Relaxed structures from a DFT study of Sc on Ru's site at the coherent twin boundary on (10-12) in Ru (P63/mmc)

They can include metastable forms and reference structures, such as a clean host or a free molecule. Learned potentials proposed many of the starting structures, and made any amorphous part.

A guest at one site (Ru263Sc), relaxed in r2SCAN:
264
Lattice="8.1128 -6.3332 0 8.1128 6.3332 0 0 0 34.8499" pbc="T T T"
Ru 8.113 5.884 0.436
Ru 2.695 -0.391 0.462
Ru 5.408 -0.392 0.462
Ru 8.113 -0.415 0.462
Ru 10.818 -0.392 0.462
Ru 13.531 -0.391 0.462
Ru 5.36 -4.152 0.985
Ru 10.866 -4.152 0.985
Sc 8.113 -4.143 0.985
Ru 5.403 2.191 0.976
Ru 8.113 2.18 0.978
Ru 10.823 2.191 0.976
Ru 4.052 -2.133 2.027
Ru 12.173 -2.133 2.027
Ru 6.764 4.186 2.017
Ru 9.462 4.186 2.017
Ru 6.732 -2.09 2.051
Ru 9.494 -2.09 2.051
Ru 1.382 0.426 2.587
Ru 14.844 0.426 2.587
Ru 4.052 0.457 2.563
Ru 6.769 0.474 2.564
Ru 9.457 0.474 2.564
Ru 12.174 0.457 2.563
Ru 5.422 -3.857 3.612
Ru 10.803 -3.857 3.612
Ru 5.405 2.474 3.623
Ru 8.113 2.472 3.617
Ru 10.821 2.474 3.623
Ru 8.113 -3.842 3.681
Ru 2.697 -1.271 4.122
Ru 5.402 -1.267 4.135
Ru 8.113 -1.277 4.103
Ru 10.824 -1.267 4.135
Ru 13.529 -1.271 4.122
Ru 8.113 5.067 4.114
Ru 1.353 0.724 5.205
Ru 4.052 0.724 5.199
Ru 6.759 0.722 5.195
Ru 9.467 0.722 5.195
Ru 12.173 0.724 5.199
Ru 14.873 0.724 5.205
Ru 4.058 -3.03 5.724
Ru 6.751 -3.022 5.747
Ru 9.474 -3.022 5.747
Ru 12.168 -3.03 5.724
Ru 6.76 3.3 5.73
Ru 9.465 3.3 5.73
Ru 2.705 -1.041 6.703
Ru 5.407 -1.032 6.695
Ru 8.113 -1.029 6.698
Ru 10.819 -1.032 6.695
Ru 13.521 -1.041 6.703
Ru 8.113 5.296 6.696
Ru 8.113 -4.632 7.343
Ru 2.705 1.695 7.343
Ru 5.408 1.704 7.34
Ru 8.113 1.684 7.325
Ru 10.817 1.704 7.34
Ru 13.521 1.695 7.343
Ru 4.056 -2.743 8.649
Ru 12.169 -2.743 8.649
Ru 1.349 -0.155 8.645
Ru 4.061 -0.154 8.646
Ru 6.753 -0.153 8.647
Ru 9.473 -0.153 8.647
Ru 12.165 -0.154 8.646
Ru 14.877 -0.155 8.645
Ru 6.76 -2.742 8.654
Ru 9.466 -2.742 8.654
Ru 6.761 3.59 8.652
Ru 9.464 3.59 8.652
Ru 8.113 -4.636 9.959
Ru 2.703 1.694 9.959
Ru 5.408 1.698 9.955
Ru 8.113 1.69 9.96
Ru 10.817 1.698 9.955
Ru 13.522 1.694 9.959
Ru 2.704 -1.033 10.593
Ru 5.408 -1.033 10.597
Ru 8.113 -1.029 10.593
Ru 10.817 -1.033 10.597
Ru 13.521 -1.033 10.593
Ru 8.113 5.302 10.596
Ru 4.056 -3.03 11.564
Ru 6.761 -3.029 11.564
Ru 9.465 -3.029 11.564
Ru 12.169 -3.03 11.564
Ru 6.761 3.304 11.562
Ru 9.464 3.304 11.562
Ru 1.352 0.722 12.096
Ru 4.056 0.722 12.095
Ru 6.76 0.722 12.096
Ru 9.465 0.722 12.096
Ru 12.169 0.722 12.095
Ru 14.873 0.722 12.096
Ru 2.704 -1.269 13.172
Ru 5.409 -1.268 13.173
Ru 8.113 -1.269 13.173
Ru 10.817 -1.268 13.173
Ru 13.521 -1.269 13.172
Ru 8.113 5.064 13.173
Ru 5.408 -3.858 13.668
Ru 8.113 -3.858 13.667
Ru 10.817 -3.858 13.668
Ru 5.409 2.475 13.667
Ru 8.113 2.476 13.667
Ru 10.817 2.475 13.667
Ru 1.352 0.456 14.724
Ru 4.056 0.456 14.724
Ru 6.761 0.457 14.724
Ru 9.465 0.457 14.724
Ru 12.169 0.456 14.724
Ru 14.873 0.456 14.724
Ru 4.056 -2.137 15.264
Ru 6.761 -2.137 15.265
Ru 9.465 -2.137 15.265
Ru 12.169 -2.137 15.264
Ru 6.761 4.196 15.264
Ru 9.465 4.196 15.264
Ru 5.408 -4.145 16.3
Ru 8.113 -4.146 16.301
Ru 10.817 -4.145 16.3
Ru 5.409 2.188 16.301
Ru 8.113 2.188 16.301
Ru 10.817 2.188 16.301
Ru 2.704 -0.396 16.82
Ru 5.409 -0.396 16.819
Ru 8.113 -0.397 16.82
Ru 10.817 -0.396 16.819
Ru 13.521 -0.396 16.82
Ru 8.113 5.937 16.819
Ru 4.056 -2.417 17.885
Ru 6.761 -2.417 17.886
Ru 9.465 -2.417 17.886
Ru 12.169 -2.417 17.885
Ru 6.761 3.916 17.885
Ru 9.465 3.916 17.885
Ru 6.761 -5.001 18.404
Ru 9.465 -5.001 18.404
Ru 4.056 1.332 18.404
Ru 6.761 1.332 18.404
Ru 9.465 1.332 18.404
Ru 12.169 1.332 18.404
Ru 2.704 -0.676 19.441
Ru 5.409 -0.677 19.441
Ru 8.113 -0.676 19.441
Ru 10.817 -0.677 19.441
Ru 13.521 -0.676 19.441
Ru 8.113 5.657 19.441
Ru 5.408 -3.27 19.981
Ru 8.113 -3.27 19.981
Ru 10.817 -3.27 19.981
Ru 5.409 3.063 19.981
Ru 8.113 3.064 19.981
Ru 10.817 3.063 19.981
Ru 1.352 1.045 21.038
Ru 4.057 1.045 21.038
Ru 6.76 1.045 21.037
Ru 9.465 1.045 21.037
Ru 12.169 1.045 21.038
Ru 14.874 1.045 21.038
Ru 4.056 -1.544 21.532
Ru 6.761 -1.545 21.532
Ru 9.465 -1.545 21.532
Ru 12.169 -1.544 21.532
Ru 6.761 4.789 21.532
Ru 9.465 4.789 21.532
Ru 5.409 -3.535 22.611
Ru 8.113 -3.534 22.61
Ru 10.817 -3.535 22.611
Ru 5.408 2.799 22.61
Ru 8.113 2.798 22.611
Ru 10.817 2.799 22.61
Ru 8.113 -6.116 23.141
Ru 2.705 0.217 23.14
Ru 5.409 0.217 23.141
Ru 8.113 0.217 23.139
Ru 10.817 0.217 23.141
Ru 13.521 0.217 23.14
Ru 4.056 -1.78 24.11
Ru 6.76 -1.78 24.109
Ru 9.465 -1.78 24.109
Ru 12.169 -1.78 24.11
Ru 6.76 4.553 24.109
Ru 9.465 4.553 24.109
Ru 6.761 1.821 24.749
Ru 9.465 1.821 24.749
Ru 6.76 -4.512 24.75
Ru 9.465 -4.512 24.75
Ru 4.056 1.821 24.75
Ru 12.169 1.821 24.75
Ru 5.409 -2.661 26.057
Ru 8.113 -2.658 26.057
Ru 10.817 -2.661 26.057
Ru 2.704 -0.07 26.062
Ru 5.41 -0.072 26.056
Ru 8.113 -0.065 26.066
Ru 10.816 -0.072 26.056
Ru 13.522 -0.07 26.062
Ru 5.41 3.673 26.057
Ru 8.113 3.673 26.057
Ru 10.816 3.673 26.057
Ru 8.113 6.263 26.057
Ru 6.761 -4.513 27.367
Ru 9.464 -4.513 27.367
Ru 4.058 1.822 27.367
Ru 6.761 1.82 27.364
Ru 9.464 1.82 27.364
Ru 12.167 1.822 27.367
Ru 4.055 -1.787 28.004
Ru 6.761 -1.786 28.008
Ru 9.465 -1.786 28.008
Ru 12.17 -1.787 28.004
Ru 6.762 4.546 28.007
Ru 9.464 4.546 28.007
Ru 8.113 -6.117 28.979
Ru 2.707 0.212 28.969
Ru 5.409 0.211 28.978
Ru 8.113 0.213 28.971
Ru 10.817 0.211 28.978
Ru 13.518 0.212 28.969
Ru 5.409 -3.535 29.504
Ru 8.113 -3.538 29.51
Ru 10.816 -3.535 29.504
Ru 5.41 2.791 29.508
Ru 8.113 2.803 29.517
Ru 10.816 2.791 29.508
Ru 4.056 -1.549 30.579
Ru 6.761 -1.548 30.586
Ru 9.464 -1.548 30.586
Ru 12.169 -1.549 30.579
Ru 6.761 4.785 30.586
Ru 9.465 4.785 30.586
Ru 1.351 1.038 31.063
Ru 4.059 1.038 31.082
Ru 6.758 1.041 31.076
Ru 9.467 1.041 31.076
Ru 12.166 1.038 31.082
Ru 14.875 1.038 31.063
Ru 5.405 -3.277 32.131
Ru 10.82 -3.277 32.131
Ru 5.409 3.063 32.147
Ru 8.113 3.057 32.137
Ru 10.817 3.063 32.147
Ru 8.113 -3.278 32.154
Ru 2.711 -0.693 32.671
Ru 5.407 -0.681 32.681
Ru 8.113 -0.683 32.682
Ru 10.819 -0.681 32.681
Ru 13.515 -0.693 32.671
Ru 8.113 5.666 32.691
Ru 6.736 -5.028 33.673
Ru 9.489 -5.028 33.673
Ru 4.057 1.326 33.713
Ru 6.763 1.325 33.72
Ru 9.462 1.325 33.72
Ru 12.169 1.326 33.713
Ru 4.059 -2.42 34.244
Ru 6.742 -2.387 34.212
Ru 9.483 -2.387 34.212
Ru 12.166 -2.42 34.244
Ru 6.759 3.902 34.231
Ru 9.467 3.902 34.231

A guest at one site (Ru263Sc), relaxed in r2SCAN:
264
Lattice="8.1128 -6.3332 0 8.1128 6.3332 0 0 0 34.8499" pbc="T T T"
Ru 2.71 -0.401 0.465
Ru 5.357 -0.394 0.456
Sc 8.113 -0.399 0.459
Ru 10.869 -0.394 0.456
Ru 13.515 -0.401 0.465
Ru 8.113 5.94 0.463
Ru 5.406 -4.152 0.979
Ru 10.819 -4.152 0.979
Ru 8.113 -4.133 0.979
Ru 5.42 2.179 0.98
Ru 8.113 2.244 1.003
Ru 10.805 2.179 0.98
Ru 4.059 -2.139 2.017
Ru 12.167 -2.139 2.017
Ru 6.756 4.209 2.033
Ru 9.47 4.209 2.033
Ru 6.741 -2.173 2.052
Ru 9.485 -2.173 2.052
Ru 1.348 0.462 2.563
Ru 4.055 0.46 2.57
Ru 6.734 0.486 2.61
Ru 9.492 0.486 2.61
Ru 12.171 0.46 2.57
Ru 14.878 0.462 2.563
Ru 5.408 -3.854 3.622
Ru 8.113 -3.852 3.622
Ru 10.818 -3.854 3.622
Ru 5.4 2.49 3.631
Ru 8.113 2.463 3.611
Ru 10.825 2.49 3.631
Ru 2.704 -1.268 4.111
Ru 5.407 -1.263 4.124
Ru 8.113 -1.26 4.1
Ru 10.819 -1.263 4.124
Ru 13.522 -1.268 4.111
Ru 8.113 5.068 4.118
Ru 1.355 0.72 5.202
Ru 4.055 0.725 5.199
Ru 6.76 0.724 5.216
Ru 9.465 0.724 5.216
Ru 12.171 0.725 5.199
Ru 14.871 0.72 5.202
Ru 4.056 -3.028 5.736
Ru 6.762 -3.029 5.73
Ru 9.464 -3.029 5.73
Ru 12.169 -3.028 5.736
Ru 6.758 3.304 5.727
Ru 9.468 3.304 5.727
Ru 2.704 -1.028 6.697
Ru 5.407 -1.038 6.701
Ru 8.113 -1.029 6.692
Ru 10.819 -1.038 6.701
Ru 13.522 -1.028 6.697
Ru 8.113 5.293 6.691
Ru 8.113 -4.63 7.34
Ru 2.703 1.698 7.337
Ru 5.405 1.703 7.343
Ru 8.113 1.696 7.332
Ru 10.82 1.703 7.343
Ru 13.523 1.698 7.337
Ru 6.759 -2.744 8.648
Ru 9.466 -2.744 8.648
Ru 1.349 -0.153 8.646
Ru 4.057 -0.155 8.647
Ru 6.76 -0.155 8.646
Ru 9.465 -0.155 8.646
Ru 12.168 -0.155 8.647
Ru 14.876 -0.153 8.646
Ru 4.058 -2.743 8.655
Ru 12.168 -2.743 8.655
Ru 6.76 3.592 8.654
Ru 9.466 3.592 8.654
Ru 8.113 -4.636 9.952
Ru 2.704 1.694 9.958
Ru 5.409 1.696 9.956
Ru 8.113 1.695 9.954
Ru 10.817 1.696 9.956
Ru 13.522 1.694 9.958
Ru 2.703 -1.033 10.594
Ru 5.409 -1.033 10.595
Ru 8.113 -1.034 10.594
Ru 10.817 -1.033 10.595
Ru 13.522 -1.033 10.594
Ru 8.113 5.299 10.595
Ru 4.056 -3.031 11.563
Ru 6.76 -3.031 11.564
Ru 9.465 -3.031 11.564
Ru 12.169 -3.031 11.563
Ru 6.761 3.302 11.563
Ru 9.464 3.302 11.563
Ru 1.352 0.721 12.095
Ru 4.057 0.721 12.095
Ru 6.761 0.72 12.095
Ru 9.464 0.72 12.095
Ru 12.169 0.721 12.095
Ru 14.874 0.721 12.095
Ru 2.704 -1.27 13.172
Ru 5.409 -1.269 13.172
Ru 8.113 -1.27 13.173
Ru 10.817 -1.269 13.172
Ru 13.521 -1.27 13.172
Ru 8.113 5.064 13.172
Ru 5.409 -3.859 13.667
Ru 8.113 -3.859 13.666
Ru 10.817 -3.859 13.667
Ru 5.408 2.474 13.666
Ru 8.113 2.474 13.667
Ru 10.817 2.474 13.666
Ru 1.352 0.455 14.723
Ru 4.056 0.455 14.724
Ru 6.761 0.455 14.724
Ru 9.465 0.455 14.724
Ru 12.169 0.455 14.724
Ru 14.873 0.455 14.723
Ru 4.056 -2.138 15.264
Ru 6.761 -2.138 15.264
Ru 9.465 -2.138 15.264
Ru 12.169 -2.138 15.264
Ru 6.761 4.195 15.264
Ru 9.465 4.195 15.264
Ru 5.409 -4.146 16.3
Ru 8.113 -4.147 16.3
Ru 10.817 -4.146 16.3
Ru 5.409 2.187 16.301
Ru 8.113 2.187 16.3
Ru 10.817 2.187 16.301
Ru 2.704 -0.398 16.819
Ru 5.408 -0.398 16.819
Ru 8.113 -0.398 16.819
Ru 10.817 -0.398 16.819
Ru 13.521 -0.398 16.819
Ru 8.113 5.935 16.819
Ru 4.057 -2.418 17.885
Ru 6.761 -2.418 17.885
Ru 9.465 -2.418 17.885
Ru 12.169 -2.418 17.885
Ru 6.761 3.915 17.885
Ru 9.465 3.915 17.885
Ru 6.761 -5.002 18.404
Ru 9.465 -5.002 18.404
Ru 4.056 1.331 18.404
Ru 6.761 1.331 18.404
Ru 9.465 1.331 18.404
Ru 12.169 1.331 18.404
Ru 2.704 -0.678 19.441
Ru 5.409 -0.678 19.441
Ru 8.113 -0.677 19.44
Ru 10.817 -0.678 19.441
Ru 13.521 -0.678 19.441
Ru 8.113 5.655 19.441
Ru 5.408 -3.271 19.981
Ru 8.113 -3.271 19.981
Ru 10.817 -3.271 19.981
Ru 5.408 3.062 19.981
Ru 8.113 3.062 19.981
Ru 10.817 3.062 19.981
Ru 1.352 1.043 21.038
Ru 4.056 1.043 21.038
Ru 6.761 1.043 21.038
Ru 9.465 1.043 21.038
Ru 12.169 1.043 21.038
Ru 14.874 1.043 21.038
Ru 4.056 -1.546 21.532
Ru 6.761 -1.546 21.532
Ru 9.465 -1.546 21.532
Ru 12.169 -1.546 21.532
Ru 6.76 4.787 21.532
Ru 9.465 4.787 21.532
Ru 5.409 -3.537 22.61
Ru 8.113 -3.536 22.609
Ru 10.817 -3.537 22.61
Ru 5.408 2.797 22.61
Ru 8.113 2.797 22.61
Ru 10.817 2.797 22.61
Ru 8.113 -6.118 23.143
Ru 2.705 0.215 23.141
Ru 5.409 0.216 23.141
Ru 8.113 0.216 23.14
Ru 10.817 0.216 23.141
Ru 13.521 0.215 23.141
Ru 4.057 -1.783 24.11
Ru 6.761 -1.781 24.109
Ru 9.465 -1.781 24.109
Ru 12.169 -1.783 24.11
Ru 6.761 4.551 24.109
Ru 9.465 4.551 24.109
Ru 6.759 -4.512 24.749
Ru 9.467 -4.512 24.749
Ru 4.056 1.822 24.748
Ru 6.76 1.821 24.749
Ru 9.465 1.821 24.749
Ru 12.169 1.822 24.748
Ru 8.113 6.261 26.048
Ru 5.409 -2.66 26.058
Ru 8.113 -2.663 26.057
Ru 10.817 -2.66 26.058
Ru 2.704 -0.07 26.062
Ru 5.409 -0.071 26.056
Ru 8.113 -0.072 26.058
Ru 10.817 -0.071 26.056
Ru 13.521 -0.07 26.062
Ru 5.409 3.674 26.058
Ru 8.113 3.674 26.058
Ru 10.817 3.674 26.058
Ru 6.76 -4.518 27.364
Ru 9.465 -4.518 27.364
Ru 4.056 1.822 27.368
Ru 6.761 1.82 27.366
Ru 9.465 1.82 27.366
Ru 12.17 1.822 27.368
Ru 4.056 -1.786 28.009
Ru 6.762 -1.782 28.003
Ru 9.464 -1.782 28.003
Ru 12.169 -1.786 28.009
Ru 6.762 4.552 28.005
Ru 9.463 4.552 28.005
Ru 8.113 -6.111 28.988
Ru 2.702 0.213 28.973
Ru 5.407 0.217 28.971
Ru 8.113 0.215 28.974
Ru 10.818 0.217 28.971
Ru 13.523 0.213 28.973
Ru 5.408 -3.537 29.511
Ru 8.113 -3.537 29.505
Ru 10.818 -3.537 29.511
Ru 5.407 2.799 29.504
Ru 8.113 2.797 29.51
Ru 10.818 2.799 29.504
Ru 6.75 -1.556 30.575
Ru 9.476 -1.556 30.575
Ru 4.057 -1.549 30.59
Ru 12.169 -1.549 30.59
Ru 6.76 4.788 30.582
Ru 9.466 4.788 30.582
Ru 1.353 1.043 31.083
Ru 4.059 1.037 31.079
Ru 6.759 1.039 31.073
Ru 9.467 1.039 31.073
Ru 12.167 1.037 31.079
Ru 14.873 1.043 31.083
Ru 5.401 -3.276 32.123
Ru 10.825 -3.276 32.123
Ru 5.416 3.062 32.137
Ru 8.113 3.057 32.144
Ru 10.81 3.062 32.137
Ru 8.113 -3.261 32.152
Ru 8.113 -0.692 32.622
Ru 2.707 -0.68 32.678
Ru 5.419 -0.681 32.692
Ru 10.807 -0.681 32.692
Ru 13.519 -0.68 32.678
Ru 8.113 5.654 32.683
Ru 6.769 -5.022 33.719
Ru 9.457 -5.022 33.719
Ru 4.058 1.327 33.722
Ru 12.168 1.327 33.722
Ru 6.731 1.357 33.695
Ru 9.494 1.357 33.695
Ru 6.737 -2.463 34.211
Ru 9.489 -2.463 34.211
Ru 4.053 -2.423 34.234
Ru 12.173 -2.423 34.234
Ru 6.764 3.922 34.246
Ru 9.462 3.922 34.246
